Relaxed structures from a DFT study of one added water molecule (whole or as two hydroxyls) in amorphous Ga2O3

They can include metastable forms and reference structures, such as a clean host or a free molecule. Learned potentials proposed many of the starting structures, and made any amorphous part.

A periodic cell (Ga72H2O109), relaxed in r2SCAN:
183
Lattice="12.8193 0 0 0 12.8193 0 0 0 12.8193" pbc="T T T"
O 3.788 7.899 0.113
Ga 8.279 9.351 0.114
O 12.031 9.638 0.071
O 10.62 2.278 0.279
Ga 11.52 3.873 0.321
O 2.829 12.617 0.347
O 8.075 3.818 0.519
Ga 6.475 1.772 0.615
O 1.695 9.837 0.61
O 5.749 0.073 0.685
Ga 1.644 1.151 0.731
O 8.134 11.111 0.738
Ga 1.847 4.63 0.898
Ga 4.741 6.434 0.908
O 10.485 12.218 0.854
O 0.501 7.298 0.966
Ga 3.116 10.954 1.11
Ga 11.495 6.81 1.333
O 0.107 0.317 1.43
O 6.538 5.555 1.374
O 8.599 8.166 1.402
O 2.031 2.814 1.48
Ga 11.194 1.086 1.576
O 11.015 5.076 1.684
Ga 0.221 9.125 1.763
O 3.548 5.429 1.856
Ga 7.345 7.092 2.027
O 5.627 7.827 2.019
O 4.803 10.723 2.069
Ga 9.089 11.98 2.166
O 6.524 2.341 2.342
Ga 7.293 4.023 2.275
O 12.039 2.786 2.449
O 11.488 8.171 2.543
O 1.026 5.007 2.604
Ga 5.559 12.39 2.562
O 12.394 10.541 2.831
O 9.84 0.781 2.932
O 4.314 0.975 2.889
O 2.348 11.327 2.907
O 1.553 8.416 3.048
Ga 0.498 12.149 3.018
Ga 1.045 2.981 3.065
Ga 5.354 9.304 3.087
O 7.332 12.231 3.085
Ga 10.792 3.944 3.316
O 8.842 3.989 3.3
O 1.593 0.981 3.468
Ga 1.422 6.606 3.495
O 9.459 10.734 3.514
Ga 5.06 2.543 3.58
Ga 4.063 5.14 3.623
O 5.775 4.376 3.682
Ga 10.912 9.53 3.717
O 7.805 6.652 3.768
O 3.404 3.449 4.13
O 6.945 9.448 4.054
Ga 2.304 9.706 4.1
Ga 3.146 12.809 4.068
O 4.067 9.056 4.362
O 12.372 0.024 4.541
O 2.979 6.327 4.53
Ga 7.84 11.05 4.479
Ga 8.672 5.25 4.631
O 10.542 5.399 4.642
O 4.818 12.028 4.578
Ga 9.69 1.246 4.736
Ga 8.062 8.151 4.821
O 10.888 2.701 4.857
O 0.917 3.077 4.934
O 9.88 8.261 4.858
O 0.423 6.809 5.118
O 1.623 10.88 5.246
Ga 0.785 1.191 5.312
O 5.68 2.046 5.284
O 11.588 10.002 5.454
Ga 5.803 0.267 5.71
O 8.372 2.096 5.734
O 2.486 0.585 5.814
Ga 2.534 3.538 5.767
Ga 11.629 6.294 5.83
Ga 11.691 11.787 5.878
O 7.38 12.185 5.881
O 10.026 12.605 5.929
O 7.598 4.947 6.051
Ga 6.536 3.395 6.212
Ga 4.216 8.693 6.177
O 8.545 9.976 6.303
Ga 1.882 6.796 6.352
O 7.257 7.658 6.433
O 2.395 8.59 6.393
Ga 11.574 3.17 6.483
Ga 10.333 9.17 6.56
O 12.313 4.807 6.776
O 5.455 9.875 6.833
O 12.763 1.811 6.937
O 5.182 4.576 6.909
O 2.345 5.042 6.868
Ga 6.3 6.114 7.005
Ga 1.497 10.564 7.006
O 10.835 7.397 7.16
Ga 8.769 11.758 7.241
O 3.221 2.66 7.259
O 4.734 7.268 7.264
O 0.088 11.893 7.269
O 4.973 0.265 7.436
Ga 7.166 9.282 7.421
Ga 3.129 0.791 7.532
Ga 8.804 2.115 7.511
O 7.192 2.914 7.929
O 10.326 3.089 7.892
O 10.39 10.553 7.939
O 3.063 11.258 7.883
Ga 5.184 11.329 7.944
O 0.894 6.842 8.081
Ga 3.635 4.258 8.226
O 8.858 0.46 8.339
Ga 0.532 5.036 8.362
O 7.154 11.117 8.351
O 0.586 9.806 8.483
Ga 0.119 1.221 8.666
O 6.714 5.868 8.834
Ga 11.979 11.052 8.843
Ga 10.835 6.821 8.932
O 1.921 0.795 9.014
H 6.346 1.475 9.028
Ga 4.229 7.403 9.054
O 11.624 0.078 9.226
O 7.512 8.775 9.183
O 1.699 4.035 9.313
Ga 6.697 4.046 9.297
O 11.682 5.213 9.319
Ga 0.889 8.195 9.335
O 2.85 8.589 9.256
O 3.569 5.766 9.429
O 4.905 3.542 9.538
Ga 3.078 10.366 9.53
Ga 10.879 3.558 9.747
O 4.929 10.603 9.65
Ga 9.972 0.534 9.817
O 9.274 6.672 9.844
O 12.459 2.59 9.865
O 11.79 8.079 9.879
O 6.399 1.434 9.996
Ga 7.287 7.153 10.089
Ga 6.816 10.302 10.093
H 6.561 0.487 10.231
O 9.668 2.238 10.346
O 5.373 7.816 10.404
O 1.986 11.226 10.728
Ga 2.271 0.224 10.831
O 7.676 3.993 10.81
O 12.084 10.852 10.783
O 4.096 0.554 10.883
Ga 4.639 2.355 10.948
Ga 1.15 3.158 10.931
Ga 3.574 5.066 11.134
O 6.665 11.935 11.083
O 9.534 12.135 11.079
O 1.165 8.448 11.196
O 3.039 3.314 11.443
O 10.34 4.346 11.609
Ga 9.441 5.961 11.55
Ga 11.205 8.521 11.568
O 1.197 1.381 11.725
O 7.68 6.478 11.829
O 6.799 9.347 11.819
O 9.69 9.589 11.755
Ga 0.767 10.199 11.784
Ga 4.986 8.873 11.903
Ga 9.028 2.797 12.042
Ga 4.983 12.143 11.997
O 5.08 5.571 12.074
Ga 10.779 11.146 12.166
Ga 8.082 12.34 12.193
Ga 6.751 4.728 12.286
O 2.283 5.786 12.282
O 4.201 10.514 12.275
O 5.603 2.946 12.387
O 0.389 4.027 12.478
O 10.739 6.972 12.457
O 8.059 1.266 12.642
Ga 1.94 7.583 12.631

A periodic cell (Ga72H2O109), relaxed in HSE06:
183
Lattice="12.8193 0 0 0 12.8193 0 0 0 12.8193" pbc="T T T"
O 3.791 7.891 0.099
Ga 8.271 9.369 0.107
O 12.036 9.643 0.066
O 10.612 2.297 0.291
Ga 11.511 3.888 0.313
O 2.813 12.619 0.362
O 8.064 3.823 0.512
Ga 6.474 1.774 0.612
O 1.695 9.845 0.616
O 5.743 0.079 0.683
Ga 1.633 1.152 0.727
O 8.142 11.129 0.723
O 10.487 12.226 0.848
Ga 1.844 4.629 0.905
Ga 4.74 6.43 0.905
O 0.497 7.31 0.96
Ga 3.111 10.962 1.113
Ga 11.497 6.82 1.329
O 0.098 0.338 1.446
O 6.542 5.57 1.368
O 8.562 8.179 1.387
O 2.01 2.813 1.48
Ga 11.186 1.096 1.575
O 11.032 5.085 1.683
O 3.551 5.421 1.846
Ga 0.22 9.128 1.763
Ga 7.327 7.106 2.036
O 5.607 7.824 2.038
O 4.79 10.726 2.082
Ga 9.093 11.982 2.159
O 6.527 2.349 2.333
Ga 7.289 4.032 2.265
O 12.026 2.795 2.464
O 11.478 8.183 2.531
O 1.036 5.013 2.608
Ga 5.558 12.393 2.556
O 12.396 10.544 2.828
O 9.847 0.775 2.936
O 4.328 0.986 2.893
O 2.345 11.333 2.922
Ga 0.496 12.152 3.02
Ga 1.025 2.979 3.062
O 1.542 8.411 3.058
Ga 5.34 9.306 3.097
O 7.331 12.228 3.071
O 8.841 4.014 3.288
Ga 10.784 3.953 3.319
O 1.595 0.983 3.47
Ga 1.432 6.604 3.512
O 9.45 10.732 3.502
Ga 5.08 2.549 3.587
Ga 4.063 5.134 3.608
O 5.776 4.381 3.66
Ga 10.905 9.534 3.712
O 7.809 6.667 3.769
Ga 3.153 0.005 4.056
O 3.429 3.451 4.145
O 6.936 9.454 4.058
Ga 2.298 9.709 4.094
O 4.056 9.063 4.373
O 12.386 0.021 4.55
O 2.991 6.318 4.521
Ga 7.834 11.054 4.462
Ga 8.667 5.261 4.625
O 4.822 12.045 4.567
Ga 9.704 1.241 4.739
O 10.537 5.398 4.654
Ga 8.054 8.162 4.827
O 10.886 2.707 4.863
O 0.934 3.072 4.931
O 9.867 8.272 4.856
O 0.427 6.789 5.131
Ga 0.797 1.19 5.309
O 5.705 2.047 5.286
O 1.593 10.838 5.258
O 11.571 10.005 5.444
Ga 5.808 0.265 5.707
O 8.388 2.086 5.736
O 2.488 0.569 5.811
Ga 2.539 3.554 5.762
Ga 11.633 6.278 5.843
Ga 11.699 11.781 5.878
O 7.383 12.179 5.869
O 10.034 12.597 5.923
O 7.593 4.946 6.04
Ga 6.544 3.394 6.225
Ga 4.213 8.68 6.183
O 8.543 9.972 6.314
Ga 1.871 6.789 6.372
O 7.254 7.66 6.432
O 2.405 8.562 6.423
Ga 11.58 3.158 6.487
Ga 10.331 9.169 6.552
O 12.319 4.793 6.786
O 5.446 9.866 6.837
O 12.773 1.803 6.934
O 5.198 4.572 6.925
O 2.364 5.048 6.868
Ga 6.31 6.114 7.012
Ga 1.494 10.556 7.017
O 10.84 7.395 7.158
Ga 8.771 11.752 7.23
O 3.214 2.668 7.253
O 4.751 7.268 7.277
O 0.082 11.876 7.276
O 4.959 0.248 7.42
Ga 7.159 9.284 7.42
Ga 3.132 0.807 7.519
Ga 8.812 2.105 7.508
O 7.208 2.909 7.933
O 10.335 3.07 7.893
O 10.397 10.546 7.934
O 3.061 11.229 7.887
Ga 5.168 11.318 7.941
O 0.887 6.833 8.099
Ga 3.645 4.259 8.223
O 8.876 0.451 8.332
O 7.141 11.115 8.345
Ga 0.516 5.035 8.383
O 0.589 9.802 8.496
Ga 0.128 1.216 8.663
O 6.732 5.861 8.833
Ga 11.978 11.047 8.844
Ga 10.834 6.83 8.932
O 1.93 0.785 9.003
H 6.374 1.487 9.022
Ga 4.228 7.396 9.058
O 11.636 0.076 9.228
O 7.498 8.778 9.18
Ga 6.696 4.043 9.294
O 1.693 4.051 9.326
O 11.66 5.21 9.311
Ga 0.888 8.194 9.344
O 2.851 8.577 9.278
O 3.587 5.755 9.436
O 4.909 3.529 9.529
Ga 3.071 10.355 9.533
Ga 10.883 3.548 9.744
O 4.92 10.605 9.653
Ga 9.984 0.533 9.811
O 9.277 6.691 9.845
O 12.469 2.592 9.852
O 11.795 8.068 9.894
O 6.387 1.419 9.985
Ga 7.285 7.155 10.082
Ga 6.803 10.303 10.084
H 6.552 0.476 10.212
O 9.685 2.232 10.355
O 5.373 7.817 10.403
O 1.994 11.224 10.736
Ga 2.278 0.222 10.826
O 7.669 3.978 10.807
O 12.088 10.855 10.786
O 4.095 0.557 10.903
Ga 4.638 2.356 10.947
Ga 1.151 3.16 10.935
Ga 3.568 5.065 11.141
O 6.669 11.934 11.078
O 9.543 12.145 11.077
O 1.169 8.45 11.202
O 3.04 3.314 11.434
Ga 9.442 5.969 11.543
O 10.334 4.353 11.605
Ga 11.203 8.526 11.574
O 1.206 1.38 11.717
O 7.679 6.464 11.808
O 6.794 9.353 11.811
O 9.695 9.598 11.766
Ga 0.769 10.197 11.786
Ga 4.983 8.876 11.897
Ga 9.021 2.803 12.039
Ga 4.994 12.14 11.995
O 5.076 5.561 12.077
Ga 10.782 11.151 12.164
Ga 8.088 12.351 12.178
Ga 6.75 4.727 12.277
O 2.279 5.782 12.29
O 4.211 10.518 12.287
O 5.605 2.941 12.38
O 0.384 4.023 12.478
O 10.728 6.981 12.46
O 8.054 1.271 12.635
Ga 1.939 7.579 12.632

A periodic cell (Ga72H2O109), relaxed in r2SCAN:
183
Lattice="12.8193 0 0 0 12.8193 0 0 0 12.8193" pbc="T T T"
O 3.913 7.97 0.049
Ga 8.312 9.433 0.114
O 12.151 9.711 0.16
O 10.62 2.31 0.315
Ga 11.488 3.919 0.316
O 2.706 12.632 0.256
O 8.142 3.895 0.519
O 5.683 0.053 0.605
Ga 6.42 1.73 0.629
O 1.831 9.778 0.62
Ga 1.615 1.217 0.74
O 8.192 11.195 0.712
Ga 1.848 4.695 0.902
Ga 4.768 6.484 0.889
O 0.527 7.335 1.005
Ga 3.207 11.008 1.026
O 10.62 12.182 1.122
O 0.106 0.383 1.441
O 6.547 5.568 1.35
Ga 11.535 6.826 1.366
O 8.586 8.229 1.395
O 2.024 2.868 1.494
Ga 11.188 1.152 1.657
O 11.017 5.101 1.702
Ga 0.255 9.129 1.818
O 3.543 5.512 1.853
Ga 7.372 7.092 1.983
O 5.652 7.813 2.067
O 4.815 10.72 2.068
Ga 7.323 4.019 2.244
Ga 9.083 12.053 2.194
O 6.541 2.341 2.338
O 12.045 2.804 2.51
Ga 5.534 12.409 2.498
O 1.036 5.039 2.63
O 11.485 8.202 2.564
O 2.367 11.382 2.836
O 4.313 1.009 2.858
O 12.444 10.554 2.873
O 9.781 0.867 2.995
Ga 0.499 12.188 3.007
O 7.301 12.241 3.02
Ga 1.062 3.028 3.093
O 1.583 8.43 3.068
Ga 5.358 9.304 3.082
Ga 10.79 3.947 3.342
O 8.847 3.958 3.321
O 1.588 1.009 3.476
Ga 1.458 6.626 3.527
O 9.447 10.775 3.526
Ga 5.076 2.572 3.574
O 5.775 4.393 3.637
Ga 4.076 5.167 3.607
O 7.846 6.616 3.715
Ga 10.905 9.574 3.71
Ga 3.135 0.02 4.047
Ga 2.36 9.786 4.005
O 3.401 3.478 4.13
O 6.94 9.457 4.079
O 4.066 9.052 4.345
Ga 7.807 11.072 4.398
O 4.782 12.029 4.528
O 12.369 0.038 4.557
Ga 8.673 5.225 4.64
O 10.548 5.404 4.647
O 3.012 6.344 4.559
Ga 9.663 1.276 4.804
Ga 8.038 8.107 4.761
O 9.832 8.305 4.838
O 10.873 2.712 4.911
O 0.92 3.087 4.965
O 0.448 6.802 5.146
O 1.677 10.89 5.206
Ga 0.794 1.198 5.328
O 5.681 2.057 5.274
O 11.565 10.013 5.449
Ga 5.699 0.272 5.697
O 7.326 12.238 5.746
O 2.492 0.601 5.816
Ga 2.546 3.557 5.779
Ga 11.669 6.231 5.848
O 8.361 2.093 5.85
Ga 11.688 11.793 5.886
O 10.009 12.604 5.983
O 7.591 4.925 6.051
Ga 4.208 8.665 6.154
Ga 6.592 3.321 6.278
Ga 1.9 6.792 6.389
O 7.24 7.659 6.367
Ga 11.602 3.141 6.523
O 2.402 8.59 6.466
Ga 10.347 9.099 6.522
O 8.643 10.067 6.473
O 12.364 4.771 6.798
O 5.393 9.873 6.818
O 2.374 5.048 6.897
O 12.773 1.768 6.978
O 5.221 4.517 6.977
Ga 6.319 6.085 7.008
Ga 1.564 10.496 6.955
O 10.844 7.333 7.135
O 4.746 7.231 7.237
O 0.119 11.78 7.244
Ga 8.521 11.915 7.154
O 3.186 2.661 7.276
Ga 7.116 9.296 7.337
O 4.929 0.263 7.408
Ga 3.114 0.793 7.553
Ga 8.823 2.133 7.639
O 10.346 3.12 7.916
O 3.076 11.244 7.854
O 7.204 2.883 8.013
Ga 5.119 11.331 7.984
O 0.912 6.844 8.116
O 10.763 10.131 8.101
Ga 3.672 4.217 8.249
O 7.021 11.19 8.196
O 8.893 0.442 8.381
Ga 0.545 5.038 8.394
O 0.834 9.839 8.609
Ga 0.162 1.239 8.733
H 9.953 10.267 8.729
O 6.742 5.839 8.84
Ga 10.881 6.854 8.94
Ga 12.217 11.04 8.918
Ga 4.306 7.385 9.041
O 1.948 0.773 9.066
O 7.407 8.748 9.056
O 11.671 0.029 9.189
Ga 6.644 4.018 9.321
O 11.688 5.224 9.331
O 1.708 4.053 9.363
O 3.644 5.737 9.423
Ga 0.969 8.171 9.398
O 2.935 8.54 9.368
Ga 3.06 10.358 9.504
O 4.893 3.404 9.578
O 4.893 10.729 9.743
O 9.065 10.787 9.727
Ga 10.866 3.565 9.76
Ga 10.023 0.446 9.856
O 12.449 2.603 9.893
O 9.313 6.774 9.859
O 11.865 8.073 9.911
Ga 7.22 10.447 9.967
Ga 7.303 7.179 10.059
O 9.669 2.21 10.326
O 5.429 7.759 10.415
H 9.49 10.341 10.492
O 7.622 3.896 10.829
O 2.051 11.249 10.757
O 4.196 0.666 10.872
O 12.161 10.853 10.856
Ga 2.367 0.231 10.954
Ga 1.115 3.214 10.966
O 6.861 12.057 10.96
Ga 4.469 2.489 11.123
Ga 3.536 5.207 11.172
O 1.159 8.469 11.256
O 9.88 12.495 11.482
O 2.97 3.476 11.58
O 10.329 4.376 11.59
Ga 9.494 6.037 11.557
Ga 11.369 8.57 11.619
O 1.242 1.455 11.718
O 6.935 9.408 11.702
Ga 5.186 12.121 11.74
O 7.71 6.463 11.798
Ga 5.092 8.973 11.779
Ga 0.872 10.241 11.823
O 9.856 9.668 11.895
Ga 9.021 2.805 12.033
O 5.089 5.569 12.081
Ga 8.179 12.428 12.166
Ga 6.782 4.752 12.289
O 2.27 5.914 12.322
O 4.322 10.59 12.273
O 5.601 2.972 12.444
Ga 10.949 11.223 12.378
O 0.367 4.097 12.5
O 10.795 7.027 12.478
O 8.038 1.326 12.695
Ga 2.027 7.727 12.722

A periodic cell (Ga72H2O109), relaxed in HSE06:
183
Lattice="12.8193 0 0 0 12.8193 0 0 0 12.8193" pbc="T T T"
O 3.908 7.963 0.055
Ga 8.305 9.447 0.106
O 12.154 9.707 0.147
O 10.616 2.329 0.321
Ga 11.482 3.934 0.308
O 2.705 12.632 0.269
O 8.121 3.887 0.515
O 5.685 0.069 0.614
Ga 6.436 1.741 0.625
O 1.825 9.788 0.627
Ga 1.61 1.214 0.734
O 8.202 11.209 0.694
Ga 1.847 4.693 0.911
Ga 4.766 6.478 0.89
O 0.52 7.346 0.997
Ga 3.199 11.01 1.032
O 10.618 12.201 1.087
O 6.553 5.584 1.347
Ga 11.534 6.834 1.368
O 8.555 8.24 1.38
O 0.105 0.399 1.46
O 2.007 2.865 1.493
Ga 11.187 1.161 1.65
O 11.035 5.107 1.705
O 3.547 5.5 1.848
Ga 0.25 9.133 1.815
Ga 7.355 7.109 1.993
O 5.635 7.815 2.08
O 4.803 10.729 2.077
Ga 7.315 4.032 2.243
Ga 9.096 12.053 2.177
O 6.543 2.352 2.331
O 12.034 2.81 2.521
Ga 5.534 12.417 2.496
O 1.047 5.044 2.634
O 11.478 8.213 2.557
O 4.324 1.022 2.865
O 12.44 10.559 2.867
O 2.362 11.385 2.859
O 9.798 0.854 2.994
Ga 0.501 12.189 3.014
O 7.305 12.246 2.998
Ga 1.044 3.025 3.087
O 1.567 8.426 3.077
Ga 5.343 9.309 3.089
O 8.848 3.987 3.31
Ga 10.784 3.956 3.345
O 1.593 1.013 3.479
Ga 1.466 6.624 3.544
O 9.44 10.775 3.508
Ga 5.093 2.578 3.581
O 5.779 4.399 3.621
Ga 4.077 5.163 3.597
O 7.854 6.637 3.716
Ga 10.902 9.579 3.71
Ga 3.144 0.035 4.037
Ga 2.347 9.782 4.012
O 3.428 3.483 4.147
O 6.935 9.467 4.074
O 4.054 9.058 4.353
Ga 7.799 11.084 4.37
O 4.791 12.049 4.519
O 12.387 0.036 4.567
Ga 8.673 5.243 4.633
O 3.023 6.339 4.55
O 10.547 5.403 4.661
Ga 9.682 1.269 4.802
Ga 8.036 8.126 4.764
O 9.826 8.32 4.842
O 10.874 2.717 4.915
O 0.937 3.085 4.959
O 0.452 6.785 5.159
O 1.647 10.852 5.226
Ga 0.81 1.2 5.325
O 5.706 2.06 5.277
O 11.549 10.022 5.449
Ga 5.711 0.274 5.695
O 7.334 12.232 5.733
O 2.498 0.588 5.814
O 8.377 2.084 5.842
Ga 2.55 3.575 5.775
Ga 11.673 6.222 5.863
Ga 11.698 11.794 5.889
O 7.592 4.93 6.039
O 10.018 12.6 5.979
Ga 4.208 8.653 6.159
Ga 6.605 3.328 6.28
Ga 1.888 6.788 6.41
O 7.241 7.662 6.362
Ga 11.61 3.133 6.523
O 2.411 8.567 6.484
Ga 10.347 9.104 6.527
O 8.647 10.059 6.496
O 12.369 4.762 6.809
O 5.391 9.87 6.803
O 2.396 5.058 6.896
O 12.786 1.767 6.972
O 5.241 4.519 6.985
Ga 6.334 6.089 7.017
Ga 1.563 10.492 6.974
O 10.851 7.338 7.139
Ga 8.518 11.907 7.15
O 3.183 2.674 7.271
O 4.768 7.237 7.253
Ga 7.109 9.296 7.334
O 0.113 11.77 7.256
O 4.918 0.249 7.394
Ga 3.121 0.814 7.542
Ga 8.832 2.122 7.624
O 10.356 3.098 7.914
O 3.079 11.217 7.867
O 7.226 2.889 8.004
Ga 5.108 11.317 7.972
O 0.904 6.838 8.132
O 10.76 10.122 8.12
Ga 3.698 4.224 8.236
O 7.01 11.194 8.184
O 8.908 0.435 8.372
Ga 0.525 5.042 8.418
O 0.823 9.833 8.615
Ga 0.171 1.238 8.725
H 9.947 10.251 8.739
O 6.76 5.829 8.841
Ga 10.877 6.872 8.946
Ga 12.212 11.037 8.924
Ga 4.306 7.378 9.049
O 1.956 0.771 9.053
O 7.347 8.739 9.052
O 11.683 0.035 9.19
Ga 6.653 4.009 9.317
O 11.661 5.227 9.323
O 1.693 4.076 9.384
O 3.664 5.722 9.429
Ga 0.971 8.172 9.405
O 2.933 8.531 9.365
Ga 3.074 10.344 9.515
O 4.905 3.389 9.564
O 4.907 10.697 9.727
O 9.025 10.73 9.722
Ga 10.039 0.468 9.844
Ga 10.87 3.561 9.755
O 12.457 2.605 9.882
O 9.314 6.803 9.865
O 11.874 8.062 9.938
Ga 7.178 10.441 9.959
Ga 7.288 7.178 10.06
O 9.681 2.219 10.33
O 5.414 7.744 10.435
H 9.449 10.307 10.494
O 7.62 3.888 10.829
O 2.066 11.243 10.761
Ga 2.368 0.227 10.94
O 4.192 0.661 10.884
O 12.18 10.878 10.863
Ga 1.115 3.214 10.97
O 6.84 12.047 10.967
Ga 4.475 2.483 11.111
Ga 3.532 5.198 11.176
O 1.184 8.473 11.256
O 9.867 12.474 11.439
Ga 9.489 6.042 11.549
O 2.977 3.465 11.565
O 10.323 4.385 11.589
Ga 11.357 8.564 11.636
O 1.25 1.449 11.711
O 6.924 9.404 11.706
O 7.705 6.447 11.782
Ga 5.088 8.969 11.789
Ga 0.877 10.236 11.822
Ga 5.182 12.13 11.77
O 9.858 9.672 11.898
Ga 9.016 2.812 12.03
O 5.081 5.553 12.091
Ga 8.178 12.43 12.14
Ga 6.777 4.749 12.282
O 2.271 5.904 12.331
O 4.325 10.591 12.278
O 5.606 2.961 12.428
Ga 10.948 11.226 12.356
O 0.365 4.09 12.502
O 10.778 7.027 12.489
O 8.04 1.324 12.674
Ga 2.024 7.717 12.723
